Relaxed structures from a DFT study of an N vacancy near the interface of Si4O5N2 on Si(001)

They can include metastable forms and reference structures, such as a clean host or a free molecule. Learned potentials proposed many of the starting structures, and made any amorphous part.

A periodic cell (H6N21O54Si154, charge +3), relaxed in r2SCAN:
235
Lattice="11.5491 0 0 0 11.5491 0 -0.5436 -0.5228 28.8671" pbc="T T T"
O 10.953 7.309 0.193
O 0.37 11.291 0.317
O 3.257 11.257 0.329
Si 9.33 3.831 0.546
Si 10.284 11.395 0.532
Si 2.212 3.519 0.623
O 5.159 5.92 0.602
Si 4.89 11.042 0.588
Si 4.586 7.432 0.654
Si 5.212 3.193 0.789
Si 9.505 7.447 1.024
Si 2.288 7.525 1.031
Si 1.812 11.295 1.134
Si 9.572 1.776 1.82
O 5.605 7.994 1.799
Si 5.511 1.329 2.05
Si 5.485 5.138 2.045
Si 1.797 5.464 2.033
Si 9.541 9.56 2.001
Si 1.836 1.789 2.221
Si 9.377 5.494 2.22
Si 5.523 9.553 2.331
Si 1.804 9.354 2.394
Si 7.582 1.663 3.239
Si 11.363 1.828 3.413
Si 7.396 5.549 3.417
Si 11.402 5.51 3.422
Si 7.608 9.6 3.419
Si 3.653 5.474 3.503
Si 11.331 9.425 3.534
Si 3.723 1.639 3.576
Si 3.664 9.476 3.76
Si 7.496 3.593 4.728
Si 7.495 7.551 4.716
Si 11.356 7.45 4.817
Si 7.583 11.445 4.824
Si 11.372 11.415 4.799
Si 3.712 3.597 4.902
Si 11.378 3.665 4.869
Si 3.698 7.42 4.888
Si 3.655 11.383 5.041
Si 9.406 7.492 6.137
Si 1.756 3.631 6.224
Si 5.647 3.625 6.209
Si 9.411 3.654 6.159
Si 1.733 7.487 6.189
Si 5.639 7.511 6.19
Si 5.661 11.392 6.224
Si 9.476 11.41 6.195
Si 1.681 11.401 6.253
Si 5.643 5.58 7.55
Si 9.419 5.586 7.534
Si 1.721 9.433 7.534
Si 5.618 9.444 7.549
Si 9.446 9.441 7.505
Si 1.731 1.743 7.617
Si 5.624 1.733 7.599
Si 9.456 1.759 7.573
Si 1.75 5.577 7.572
Si 3.681 1.728 8.926
Si 7.537 1.731 8.941
Si 3.698 5.606 8.912
Si 7.532 5.603 8.939
Si 11.354 5.599 8.913
Si 3.656 9.471 8.872
Si 7.538 9.464 8.902
Si 11.358 9.46 8.892
Si 11.365 1.749 8.953
Si 3.663 7.568 10.248
Si 7.525 -0.184 10.309
Si -0.17 3.67 10.283
Si 3.681 3.657 10.258
Si 7.521 3.659 10.265
Si -0.168 7.557 10.254
Si 7.53 7.555 10.265
Si -0.169 11.36 10.3
Si 3.661 11.358 10.285
Si 1.767 3.647 11.634
Si 9.437 3.628 11.604
Si 5.598 3.672 11.623
Si 1.747 7.552 11.645
Si 5.588 7.646 11.604
Si 9.464 7.596 11.609
Si 1.759 -0.185 11.684
Si 5.571 -0.175 11.659
Si 9.457 -0.172 11.665
Si 9.481 5.605 12.817
Si 5.529 5.682 12.836
Si 1.757 5.584 12.946
Si 1.748 1.744 13.049
Si 9.446 1.743 13.034
Si 5.562 1.751 13.008
Si 1.805 9.45 13.074
Si 5.616 9.511 13.1
Si 9.45 9.483 13.056
Si 7.519 5.772 14.035
Si -0.219 5.445 14.238
Si 3.688 5.675 14.308
Si -0.189 1.705 14.434
Si 7.487 1.719 14.377
Si 3.671 1.807 14.436
Si -0.16 9.422 14.396
Si 3.714 9.46 14.522
Si 7.56 9.62 14.505
Si 7.318 3.856 15.27
Si -0.126 7.367 15.519
Si 7.524 7.548 15.576
Si 3.607 3.806 15.735
Si -0.18 -0.234 15.802
Si 3.736 -0.105 15.815
Si -0.264 3.622 15.805
Si 3.735 7.481 15.867
Si 7.625 -0.02 16.045
Si 9.062 3.866 16.749
Si 5.619 4.455 16.794
Si 9.482 7.083 16.779
Si 1.68 6.9 16.931
Si 1.747 0.179 17.029
H 1.725 1.678 17.019
Si 1.691 4.391 17.047
Si 5.779 6.811 16.955
Si 5.586 -0.044 17.314
N 9.277 5.43 17.415
Si 9.687 -0.031 17.482
O 8.302 2.761 17.762
O 1.368 7.866 18.226
O 5.366 10.117 18.217
O 6.044 3.964 18.332
N 5.659 1.352 18.414
N 9.755 7.642 18.409
O 10.235 1.131 18.531
O 1.937 3.726 18.525
O 6.284 6.986 18.508
O 9.476 10.241 18.455
Si 6.903 2.61 18.6
Si 9.681 6.018 18.96
Si 1.838 -0.04 19.37
Si 9.38 8.947 19.422
O 11.115 5.458 19.463
N 3.558 -0.089 19.607
O 3.414 8.68 19.567
Si 4.427 9.952 19.562
Si 1.806 8.389 19.691
Si 4.535 1.337 19.764
N 1.033 1.502 19.949
Si 7.123 7.089 19.898
Si 10.855 1.336 20.041
Si 1.898 3.059 20.006
N 7.79 8.691 20.015
O 7.404 2.351 20.105
N 8.472 5.954 20.143
N 1.183 10.006 20.065
N 3.476 2.561 20.509
O 1.351 7.116 20.675
O 7.548 -0.263 20.799
Si 0.438 5.72 20.815
O 10.366 9.032 20.761
O 5.411 9.731 20.828
O 10.595 0.006 20.916
O 10.125 2.516 20.891
H 6.126 6.872 20.949
O 1.314 4.309 20.962
Si 7.018 9.78 21.069
Si 7.034 1.221 21.229
Si -0.114 10.204 21.183
N 5.352 1.203 21.332
Si 9.009 5.683 21.75
Si 3.854 1.689 22.012
N 10.75 5.903 22.04
H 2.882 0.594 22.066
O 8.619 4.193 22.241
Si 9.234 2.703 22.256
O 7.968 1.69 22.466
O 8.093 6.73 22.593
O 7.352 9.329 22.609
O 0.513 10.377 22.687
Si 7.252 7.884 23.337
O 5.655 7.56 23.444
O 3.878 2.186 23.577
O 10.162 2.472 23.553
H 1.327 4.808 23.731
Si 10.987 6.197 23.723
O 10.843 7.781 24.102
Si 1.004 10.923 24.152
O 2.512 -0.008 24.328
H 7.062 4.492 24.337
N 0.892 5.509 24.317
O 3.274 8.231 24.41
O 9.672 5.582 24.477
O 0.069 0.6 24.631
Si 3.536 1.144 24.797
Si 4.738 7.645 24.77
Si 10.516 1.73 24.929
N 7.85 7.809 24.951
O 4.954 0.327 25.129
N 7.13 5.019 25.198
N 0.924 9.55 25.168
Si 8.418 6.141 25.334
O 4.64 6.158 25.449
Si 10.975 8.779 25.37
O 9.861 9.949 25.446
O 9.252 0.975 25.643
Si 2.241 8.59 25.621
N 5.395 8.767 25.947
N 7.376 10.603 25.929
O 11.022 2.859 25.952
Si 1.385 5.608 25.966
Si 6.188 0.189 26.089
O 3.13 1.967 26.117
Si 7.084 8.87 26.066
Si 5.764 5.238 26.2
O 1.856 7.135 26.237
Si 9.025 11.051 26.261
O 2.5 4.5 26.386
N 5.115 3.751 26.796
O 10.938 7.97 26.766
O 2.991 9.463 26.762
Si 3.428 3.326 27.002
N 0.044 5.304 27.018
N 8.91 6.232 26.959
O 6.454 1.352 27.117
Si -0.364 3.664 27.335
Si 10.505 6.558 27.449
Si 4.45 9.118 27.368
O 6.35 6.085 27.47
O 7.495 8.476 27.591
Si 6.084 2.8 27.884
O 9.203 11.007 27.862
Si 7.678 6.867 27.973
O 0.748 2.838 28.162
O 4.329 7.714 28.158
O 9.932 3.632 28.33
O 7.479 3.386 28.424
H 1.252 7.257 28.536
N 3.211 2.951 28.707

A periodic cell (H6N21O54Si154, charge +1), relaxed in r2SCAN:
235
Lattice="11.5491 0 0 0 11.5491 0 -0.5436 -0.5228 28.8671" pbc="T T T"
O 10.892 7.303 0.164
O 0.147 11.439 0.355
Si 9.275 3.783 0.546
Si 4.668 8.069 0.549
Si 10.059 11.429 0.53
Si 2.196 3.612 0.675
Si 5.277 3.323 0.865
Si 9.425 7.456 0.968
Si 2.361 7.727 0.954
O 5.541 6.79 1.088
O 5.283 9.488 1.102
Si 1.597 11.493 1.104
Si 9.457 1.799 1.868
Si 1.838 5.64 1.964
Si 9.46 9.572 1.974
Si 5.526 5.47 2.108
Si 9.332 5.514 2.178
Si 5.437 1.318 2.288
Si 1.758 1.917 2.29
Si 1.802 9.533 2.32
Si 5.501 10.292 2.504
Si 7.542 1.764 3.369
Si 11.271 1.902 3.449
Si 11.392 5.604 3.355
Si 7.573 9.66 3.45
Si 3.636 5.624 3.503
Si 7.429 5.607 3.499
Si 11.311 9.508 3.478
Si 3.622 1.78 3.698
Si 3.622 9.666 3.767
Si 11.325 -0.071 4.794
Si 7.483 3.675 4.819
Si 11.347 3.776 4.848
Si 11.335 7.539 4.768
Si 7.468 7.629 4.753
Si 7.574 -0.052 4.888
Si 3.668 3.758 4.934
Si 3.683 7.58 4.867
Si 3.574 -0.042 5.132
Si 9.407 7.576 6.14
Si 9.469 -0.074 6.24
Si 1.708 3.736 6.24
Si 9.415 3.749 6.2
Si 1.703 7.576 6.169
Si 5.605 7.59 6.21
Si 1.6 -0.075 6.301
Si 5.623 -0.089 6.257
Si 5.606 3.714 6.25
Si 1.676 9.498 7.549
Si 9.435 9.504 7.536
Si 1.69 1.834 7.629
Si 5.599 1.803 7.619
Si 9.452 1.835 7.599
Si 1.717 5.676 7.58
Si 5.612 5.664 7.579
Si 9.403 5.68 7.56
Si 5.59 9.512 7.577
Si 3.65 1.782 8.934
Si 3.663 5.664 8.931
Si 11.337 5.672 8.941
Si 3.619 9.517 8.884
Si 7.52 9.514 8.922
Si 11.34 9.504 8.932
Si 7.521 1.794 8.954
Si 11.349 1.817 8.992
Si 7.511 5.668 8.959
Si -0.184 -0.136 10.327
Si 3.638 -0.144 10.289
Si 7.51 -0.132 10.325
Si -0.191 3.735 10.313
Si 3.661 3.704 10.271
Si 7.505 3.715 10.284
Si -0.188 7.61 10.299
Si 3.638 7.621 10.269
Si 7.513 7.61 10.294
Si 5.579 3.708 11.633
Si 9.419 3.67 11.627
Si 9.444 7.624 11.641
Si 5.564 7.681 11.618
Si 1.753 -0.154 11.698
Si 5.549 -0.141 11.663
Si 9.441 -0.136 11.688
Si 1.756 3.68 11.65
Si 1.734 7.578 11.674
Si 9.464 5.633 12.853
Si 5.522 5.715 12.853
Si 5.551 1.776 13.016
Si 1.748 5.604 12.977
Si 1.737 1.77 13.065
Si 9.433 1.779 13.057
Si 1.797 9.479 13.09
Si 5.602 9.541 13.114
Si 9.437 9.511 13.078
Si 7.499 5.786 14.049
Si -0.225 5.447 14.248
Si 3.687 5.684 14.322
Si -0.193 1.711 14.439
Si 7.47 1.734 14.379
Si 3.666 1.821 14.44
Si -0.162 9.431 14.396
Si 3.706 9.466 14.535
Si 7.545 9.633 14.514
Si 7.316 3.865 15.287
Si -0.131 7.375 15.518
Si 7.515 7.558 15.594
Si -0.191 -0.235 15.81
Si 3.731 -0.095 15.817
Si -0.268 3.615 15.824
Si 3.611 3.812 15.751
Si 3.728 7.48 15.887
Si 7.62 -0.011 16.047
Si 9.07 3.857 16.732
Si 5.622 4.435 16.817
Si 9.483 7.09 16.759
Si 1.671 6.882 16.925
Si 1.742 0.166 17.025
H 1.721 1.664 17.048
Si 5.775 6.789 16.953
Si 1.693 4.373 17.052
Si 5.586 -0.052 17.297
N 9.31 5.428 17.382
Si 9.674 -0.048 17.476
O 8.317 2.759 17.77
O 1.341 7.834 18.231
O 5.376 10.094 18.191
N 5.665 1.328 18.418
O 6.054 3.934 18.359
N 9.78 7.627 18.4
O 10.245 1.11 18.523
O 1.967 3.694 18.529
O 6.296 6.945 18.506
O 9.447 10.228 18.463
Si 6.921 2.578 18.605
Si 9.736 5.994 18.916
Si 1.853 -0.075 19.358
O 11.169 5.434 19.435
Si 9.38 8.919 19.413
O 3.414 8.648 19.52
Si 4.431 9.915 19.526
N 3.571 -0.124 19.597
Si 1.81 8.358 19.68
Si 4.554 1.299 19.772
N 1.055 1.465 19.945
Si 7.165 7.004 19.875
Si 10.878 1.302 20.024
Si 1.93 3.018 20.004
N 7.802 8.617 20.018
O 7.441 2.255 20.096
N 8.524 5.868 20.089
N 1.196 9.973 20.066
N 3.495 2.511 20.532
O 1.382 7.082 20.679
O 7.55 -0.363 20.846
Si 0.479 5.677 20.798
O 10.371 8.999 20.75
O 5.398 9.662 20.796
O 10.597 -0.031 20.884
O 10.174 2.474 20.903
H 6.18 6.748 20.924
O 1.357 4.275 20.958
Si 6.997 9.682 21.072
Si 7.058 1.141 21.236
Si -0.114 10.172 21.166
N 5.375 1.153 21.337
Si 9.066 5.574 21.687
Si 3.875 1.619 22.034
N 10.793 5.816 22.022
H 2.916 0.512 22.06
O 8.653 4.106 22.217
Si 9.273 2.62 22.266
O 8.011 1.608 22.457
O 8.161 6.621 22.509
O 7.253 9.164 22.602
O 0.487 10.357 22.673
O 5.665 7.177 23.272
Si 7.227 7.68 23.253
O 3.878 2.099 23.602
O 10.182 2.392 23.578
H 1.479 4.91 23.708
Si 10.992 6.102 23.715
O 10.791 7.686 24.076
Si 0.978 10.859 24.153
O 2.474 -0.061 24.308
H 7.095 4.307 24.318
N 0.897 5.437 24.348
O 3.226 7.916 24.277
O 9.704 5.435 24.464
Si 4.722 7.335 24.579
O 0.034 0.503 24.694
Si 3.54 1.045 24.826
N 7.881 7.621 24.842
Si 10.47 1.633 24.968
N 0.904 9.425 25.09
O 4.903 0.272 25.24
N 7.164 4.83 25.182
Si 8.428 5.987 25.294
Si 10.929 8.705 25.335
O 4.645 5.887 25.352
Si 2.246 8.459 25.484
O 9.824 9.877 25.475
O 9.185 0.888 25.624
N 5.437 8.533 25.562
Si 7.095 8.729 25.883
N 7.287 10.456 25.863
O 10.961 2.753 26.021
Si 1.383 5.55 26
O 3.014 1.9 26.117
Si 5.779 5.023 26.166
Si 8.873 10.968 26.224
O 1.872 7.077 26.264
Si 5.857 -0.302 26.434
O 2.512 4.458 26.454
O 3.062 9.478 26.451
O 10.909 7.882 26.722
N 5.121 3.539 26.791
N 8.877 6.116 26.932
Si 4.589 9.18 26.897
Si 3.416 3.231 26.994
N 0.023 5.245 27.025
O 6.336 1.014 27.309
Si -0.383 3.606 27.366
Si 10.46 6.494 27.43
O 7.374 8.312 27.442
O 6.303 5.874 27.461
O 9.026 10.974 27.848
Si 6.087 2.537 27.88
Si 7.603 6.75 27.906
O 4.419 7.866 27.862
O 0.786 2.844 28.183
O 7.503 3.179 28.321
O 9.956 3.596 28.416
H 1.218 7.429 28.497
Si 3.71 0.275 28.63
O 2.284 -0.422 28.843
N 3.23 2.897 28.757

A periodic cell (H6N21O54Si154, net moment 1 μB), relaxed in r2SCAN:
235
Lattice="11.5491 0 0 0 11.5491 0 -0.5436 -0.5228 28.8671" pbc="T T T"
O 10.938 7.346 0.197
O 0.341 11.279 0.331
Si 4.62 7.473 0.443
O 3.243 11.256 0.423
Si 9.315 3.812 0.525
Si 10.244 11.394 0.504
Si 2.221 3.528 0.62
O 5.08 5.915 0.587
Si 5.23 3.2 0.777
Si 4.811 11.043 0.925
Si 9.481 7.461 1.026
Si 2.294 7.588 1.001
Si 1.769 11.305 1.187
O 5.667 8.06 1.569
Si 9.544 1.769 1.81
Si 5.462 5.158 2.027
Si 1.806 5.5 1.988
Si 9.497 9.566 1.998
Si 5.46 1.405 2.134
Si 1.807 1.812 2.227
Si 9.357 5.488 2.19
Si 1.774 9.357 2.423
Si 5.47 9.45 2.442
Si 7.558 1.665 3.263
Si 11.329 1.827 3.415
Si 7.379 5.549 3.403
Si 11.392 5.514 3.392
Si 3.633 5.47 3.501
Si 11.288 9.408 3.541
Si 7.577 9.559 3.454
Si 3.67 1.653 3.626
Si 3.618 9.368 3.827
Si 7.475 3.596 4.73
Si 7.48 7.521 4.742
Si 11.317 7.434 4.814
Si 7.557 11.43 4.83
Si 11.348 11.409 4.789
Si 3.667 3.606 4.921
Si 11.351 3.672 4.854
Si 3.637 7.354 4.956
Si 3.636 11.348 5.028
Si 1.714 3.631 6.241
Si 5.619 3.623 6.213
Si 9.39 3.658 6.163
Si 1.671 7.446 6.229
Si 5.612 7.485 6.211
Si 9.387 7.464 6.162
Si 1.661 11.377 6.245
Si 5.634 11.378 6.227
Si 9.459 11.398 6.196
Si 1.685 9.421 7.535
Si 9.426 9.431 7.511
Si 1.705 1.726 7.609
Si 5.601 1.723 7.595
Si 9.434 1.75 7.571
Si 1.701 5.555 7.613
Si 5.624 5.564 7.573
Si 9.395 5.57 7.564
Si 5.593 9.431 7.554
Si 3.657 1.719 8.924
Si 7.514 1.722 8.943
Si 3.67 5.589 8.929
Si 11.337 9.445 8.908
Si 3.625 9.457 8.871
Si 7.517 9.45 8.908
Si 11.346 1.735 8.959
Si 7.509 5.583 8.965
Si 11.321 5.574 8.957
Si 3.663 3.639 10.273
Si 7.5 3.639 10.287
Si 11.352 3.644 10.313
Si -0.193 7.548 10.277
Si 7.51 7.549 10.28
Si 3.64 7.562 10.256
Si -0.194 11.35 10.315
Si 3.64 11.347 10.284
Si 7.503 11.354 10.317
Si 1.752 3.63 11.649
Si 9.414 3.61 11.629
Si 5.578 3.657 11.639
Si 5.564 7.637 11.609
Si 9.441 7.583 11.627
Si 1.747 -0.196 11.689
Si 5.547 -0.184 11.663
Si 9.433 -0.182 11.681
Si 1.73 7.536 11.657
Si 9.457 5.594 12.837
Si 5.521 5.676 12.849
Si 5.547 1.734 13.024
Si 1.741 5.569 12.967
Si 1.732 1.729 13.067
Si 9.422 1.731 13.061
Si 1.789 9.441 13.083
Si 5.601 9.502 13.11
Si 9.431 9.472 13.072
Si 7.497 5.764 14.045
Si -0.237 5.441 14.239
Si 3.683 5.663 14.314
Si -0.203 1.694 14.439
Si 7.465 1.712 14.39
Si 3.66 1.796 14.445
Si -0.171 9.415 14.396
Si 3.701 9.445 14.528
Si 7.543 9.607 14.513
Si 7.313 3.852 15.292
Si -0.146 7.365 15.526
Si 7.516 7.537 15.598
Si -0.194 -0.245 15.814
Si 3.731 -0.117 15.822
Si -0.288 3.616 15.808
Si 3.599 3.8 15.751
Si 3.727 7.467 15.88
Si 7.621 -0.033 16.053
Si 9.06 3.87 16.747
Si 5.61 4.443 16.808
Si 9.475 7.089 16.788
Si 1.667 6.897 16.922
Si 1.741 0.164 17.026
H 1.729 1.663 17.033
Si 1.664 4.393 17.019
Si 5.774 6.796 16.971
Si 5.59 -0.058 17.302
N 9.28 5.433 17.428
Si 9.677 -0.045 17.484
O 8.312 2.759 17.772
O 1.359 7.859 18.23
O 5.377 10.105 18.217
N 5.671 1.339 18.405
O 6.043 3.949 18.351
N 9.762 7.643 18.427
O 10.232 1.115 18.538
O 1.88 3.736 18.507
O 6.29 6.976 18.526
O 9.473 10.24 18.481
Si 6.913 2.599 18.6
Si 9.694 6.016 18.962
Si 1.842 -0.046 19.362
Si 9.39 8.945 19.445
O 11.126 5.461 19.476
N 3.565 -0.093 19.593
O 3.415 8.676 19.553
Si 4.429 9.947 19.552
Si 4.54 1.337 19.741
Si 1.807 8.386 19.687
N 1.031 1.495 19.942
Si 7.14 7.078 19.91
Si 10.856 1.324 20.041
Si 1.882 3.059 19.974
N 7.798 8.684 20.036
O 7.414 2.331 20.104
N 1.192 10.002 20.074
N 8.491 5.943 20.152
N 3.467 2.569 20.436
O 1.37 7.112 20.679
O 7.522 -0.269 20.836
Si 0.453 5.718 20.823
O 10.382 9.038 20.785
O 5.401 9.718 20.825
O 10.607 0.004 20.935
O 10.132 2.511 20.883
O 1.325 4.304 20.957
H 6.144 6.854 20.96
Si 7.006 9.766 21.087
Si 7.022 1.227 21.248
Si -0.09 10.209 21.212
N 5.336 1.248 21.324
Si 9.04 5.675 21.758
H 2.898 0.597 22.015
Si 3.812 1.742 21.96
N 10.779 5.909 22.055
Si 9.258 2.69 22.262
O 8.658 4.185 22.251
O 7.98 1.696 22.466
O 8.113 6.718 22.58
O 7.318 9.294 22.618
O 0.564 10.406 22.703
Si 7.255 7.845 23.344
O 3.676 2.358 23.461
O 10.21 2.446 23.535
O 5.672 7.463 23.45
Si 11.016 6.23 23.74
H 1.347 4.829 23.788
O 10.877 7.819 24.092
Si 1.089 10.953 24.174
O 2.607 0.018 24.322
N 0.926 5.56 24.349
H 7.085 4.441 24.41
O 3.31 8.195 24.432
O 9.704 5.598 24.483
O 0.152 0.632 24.65
Si 3.614 1.26 24.694
O 5.154 0.717 24.789
Si 4.769 7.579 24.795
Si 10.56 1.733 24.936
N 7.9 7.794 24.929
N 7.153 5.02 25.237
N 0.98 9.563 25.18
Si 8.441 6.143 25.345
Si 11.002 8.819 25.37
O 9.896 9.988 25.449
O 4.637 6.092 25.459
O 9.297 0.996 25.634
Si 2.3 8.6 25.652
N 7.355 10.623 25.836
O 11.045 2.899 25.934
N 5.46 8.672 25.923
Si 1.409 5.638 26.009
Si 7.147 8.901 26.021
Si 5.923 0.058 26.087
O 3.165 2 26.061
Si 8.961 -0.473 26.219
Si 5.781 5.222 26.242
O 1.901 7.161 26.299
O 2.51 4.514 26.413
O 10.948 7.97 26.743
O 3.083 9.511 26.74
N 5.135 3.742 26.819
Si 4.653 9.87 26.878
Si 3.449 3.326 27
N 0.056 5.323 27.041
N 8.916 6.219 26.971
O 6.385 1.28 27.079
Si -0.355 3.675 27.339
O 6.319 6.152 27.491
Si 10.505 6.575 27.458
O 7.598 8.496 27.535
Si 6.096 2.692 27.846
O 9.183 11.028 27.832
Si 7.686 6.908 27.963
O 0.754 2.838 28.155
O 9.938 3.631 28.328
O 7.488 3.319 28.376
H 1.179 7.328 28.544
O 5.042 9.953 28.464
N 3.216 2.931 28.695

A periodic cell (H6N21O54Si154, charge -1), relaxed in r2SCAN:
235
Lattice="11.5491 0 0 0 11.5491 0 -0.5436 -0.5228 28.8671" pbc="T T T"
Si 4.585 10.064 0.116
O 10.935 7.385 0.21
O 3.108 10.853 0.155
O 0.307 11.247 0.302
Si 9.32 3.812 0.549
Si 10.223 11.396 0.513
Si 2.217 3.426 0.653
O 5.165 5.924 0.667
Si 5.221 2.952 0.827
Si 4.515 7.392 0.92
Si 9.479 7.481 1.046
Si 1.774 11.126 1.08
Si 2.216 7.384 1.204
Si 9.554 1.772 1.837
Si 5.457 5 2.034
O 5.535 8.013 2.029
Si 9.502 9.586 2.017
Si 1.744 5.323 2.115
Si 5.512 1.079 2.223
Si 1.897 1.645 2.181
Si 9.34 5.494 2.203
Si 5.482 9.74 2.256
Si 1.732 9.293 2.457
Si 7.544 1.722 3.289
Si 11.395 1.777 3.381
Si 7.355 5.533 3.414
Si 7.553 9.627 3.39
Si 3.642 5.443 3.528
Si 11.338 5.462 3.458
Si 3.74 1.679 3.632
Si 11.269 9.406 3.576
Si 3.651 9.55 3.731
Si 7.463 7.566 4.681
Si 7.572 -0.088 4.822
Si 7.509 3.611 4.767
Si 11.311 7.424 4.83
Si 3.686 7.466 4.833
Si 11.344 11.407 4.811
Si 11.357 3.608 4.873
Si 3.669 3.608 4.954
Si 3.605 11.417 5.064
Si 9.362 7.473 6.141
Si 5.633 3.625 6.225
Si 9.407 3.639 6.196
Si 1.723 7.488 6.167
Si 5.614 7.512 6.169
Si 5.637 11.39 6.215
Si 9.451 11.4 6.209
Si 1.72 3.641 6.26
Si 1.646 11.399 6.277
Si 5.627 5.589 7.548
Si 1.689 9.427 7.532
Si 5.598 9.443 7.538
Si 9.426 9.429 7.51
Si 1.698 1.744 7.635
Si 5.61 1.723 7.601
Si 9.431 1.741 7.599
Si 1.723 5.598 7.58
Si 9.406 5.583 7.554
Si 3.663 1.727 8.928
Si 3.68 5.606 8.914
Si 7.511 5.594 8.948
Si 11.34 5.611 8.936
Si 11.341 9.447 8.904
Si 3.633 9.466 8.863
Si 7.516 9.456 8.902
Si 7.511 1.723 8.96
Si 11.343 1.747 8.98
Si -0.192 3.675 10.302
Si 3.668 3.655 10.264
Si 7.499 3.654 10.281
Si -0.186 7.562 10.283
Si 3.646 7.573 10.25
Si 7.515 7.554 10.274
Si -0.19 11.352 10.318
Si 3.644 11.352 10.282
Si 7.504 11.352 10.323
Si 1.757 3.645 11.641
Si 9.417 3.632 11.619
Si 5.579 3.671 11.635
Si 5.569 7.644 11.605
Si 9.443 7.593 11.624
Si 1.752 -0.191 11.689
Si 5.548 -0.181 11.665
Si 9.437 -0.178 11.682
Si 1.739 7.546 11.657
Si 9.457 5.607 12.838
Si 5.523 5.686 12.848
Si 5.55 1.744 13.018
Si 9.427 1.746 13.048
Si 1.747 5.579 12.965
Si 1.736 1.741 13.059
Si 1.796 9.448 13.084
Si 5.604 9.506 13.111
Si 9.434 9.478 13.074
Si 7.498 5.774 14.046
Si -0.233 5.45 14.235
Si 3.687 5.671 14.315
Si -0.2 1.704 14.43
Si 7.47 1.724 14.382
Si 3.664 1.805 14.438
Si -0.166 9.421 14.395
Si 3.706 9.45 14.53
Si 7.546 9.613 14.513
Si 7.317 3.861 15.292
Si -0.142 7.372 15.524
Si 7.517 7.544 15.601
Si 3.603 3.805 15.75
Si -0.192 -0.236 15.807
Si 3.734 -0.109 15.816
Si -0.285 3.622 15.802
Si 3.731 7.472 15.884
Si 7.623 -0.023 16.045
Si 9.066 3.878 16.744
Si 5.614 4.446 16.811
Si 9.478 7.095 16.785
Si 1.669 6.897 16.919
Si 1.743 0.176 17.017
H 1.732 1.675 17.027
Si 1.666 4.397 17.013
Si 5.778 6.798 16.974
Si 5.592 -0.052 17.296
N 9.29 5.439 17.429
Si 9.676 -0.035 17.475
O 8.316 2.768 17.77
O 1.358 7.85 18.233
O 5.378 10.111 18.213
N 5.673 1.343 18.401
O 6.047 3.951 18.355
N 9.763 7.652 18.424
O 10.235 1.132 18.521
O 1.879 3.742 18.504
O 6.296 6.973 18.531
O 9.464 10.252 18.476
Si 6.918 2.6 18.597
Si 9.703 6.025 18.962
Si 1.844 -0.039 19.352
Si 9.384 8.954 19.439
O 11.133 5.473 19.483
O 3.412 8.682 19.547
Si 4.429 9.952 19.548
N 3.566 -0.088 19.589
Si 4.543 1.342 19.737
Si 1.804 8.389 19.685
N 1.032 1.501 19.937
Si 7.148 7.074 19.913
Si 10.855 1.336 20.026
Si 1.887 3.064 19.97
N 7.797 8.686 20.036
O 7.428 2.318 20.096
N 1.187 10.008 20.055
N 8.504 5.946 20.153
N 3.473 2.577 20.429
O 1.37 7.121 20.687
O 7.519 -0.278 20.845
Si 0.458 5.721 20.835
O 10.38 9.043 20.775
O 5.397 9.717 20.821
O 10.586 0.005 20.894
O 10.141 2.516 20.887
O 1.335 4.309 20.955
H 6.154 6.847 20.963
Si 7 9.758 21.094
Si 7.027 1.224 21.247
Si -0.098 10.224 21.187
N 5.342 1.258 21.317
Si 9.05 5.671 21.76
H 2.906 0.613 22.006
Si 3.82 1.756 21.959
N 10.789 5.89 22.072
O 8.651 4.182 22.241
Si 9.262 2.692 22.268
O 7.987 1.692 22.463
O 8.133 6.721 22.575
O 7.3 9.278 22.621
O 0.558 10.461 22.662
Si 7.253 7.825 23.347
O 5.683 7.399 23.431
O 3.69 2.378 23.454
O 10.202 2.463 23.549
H 1.404 4.888 23.81
Si 11.006 6.205 23.769
O 10.824 7.794 24.095
Si 1.07 10.976 24.15
O 2.574 0.073 24.283
O 3.293 8.093 24.343
N 0.924 5.565 24.391
H 7.095 4.406 24.468
O 9.689 5.569 24.501
O 0.127 0.637 24.652
Si 3.602 1.284 24.698
O 5.136 0.723 24.797
Si 4.765 7.547 24.768
N 7.895 7.784 24.931
Si 10.556 1.753 24.956
N 0.948 9.542 25.081
N 7.153 5.004 25.281
Si 8.435 6.135 25.37
Si 10.983 8.817 25.354
O 4.648 6.08 25.476
Si 2.294 8.606 25.535
O 9.894 9.998 25.452
O 9.296 1.011 25.651
N 5.446 8.711 25.831
N 7.368 10.629 25.807
O 11.055 2.916 25.947
Si 7.126 8.909 25.998
Si 5.959 0.082 26.08
O 3.155 2.034 26.056
Si 1.424 5.671 26.055
Si 8.96 -0.465 26.227
Si 5.777 5.214 26.289
O 1.911 7.211 26.297
O 3.075 9.719 26.393
O 2.513 4.541 26.49
O 10.959 7.991 26.742
Si 4.636 9.916 26.811
N 5.13 3.742 26.886
O 6.451 1.312 27.035
N 8.914 6.262 26.989
Si 3.447 3.326 27.055
N 0.051 5.349 27.059
Si -0.357 3.696 27.358
O 6.321 6.158 27.51
Si 10.505 6.607 27.475
O 7.526 8.52 27.535
O 9.147 11.03 27.84
Si 6.087 2.662 27.893
Si 7.668 6.934 27.981
O 0.741 2.854 28.181
O 9.905 3.644 28.306
O 7.454 3.322 28.451
O 3.951 7.914 28.53
N 3.218 2.85 28.732
H 1.285 7.109 28.672
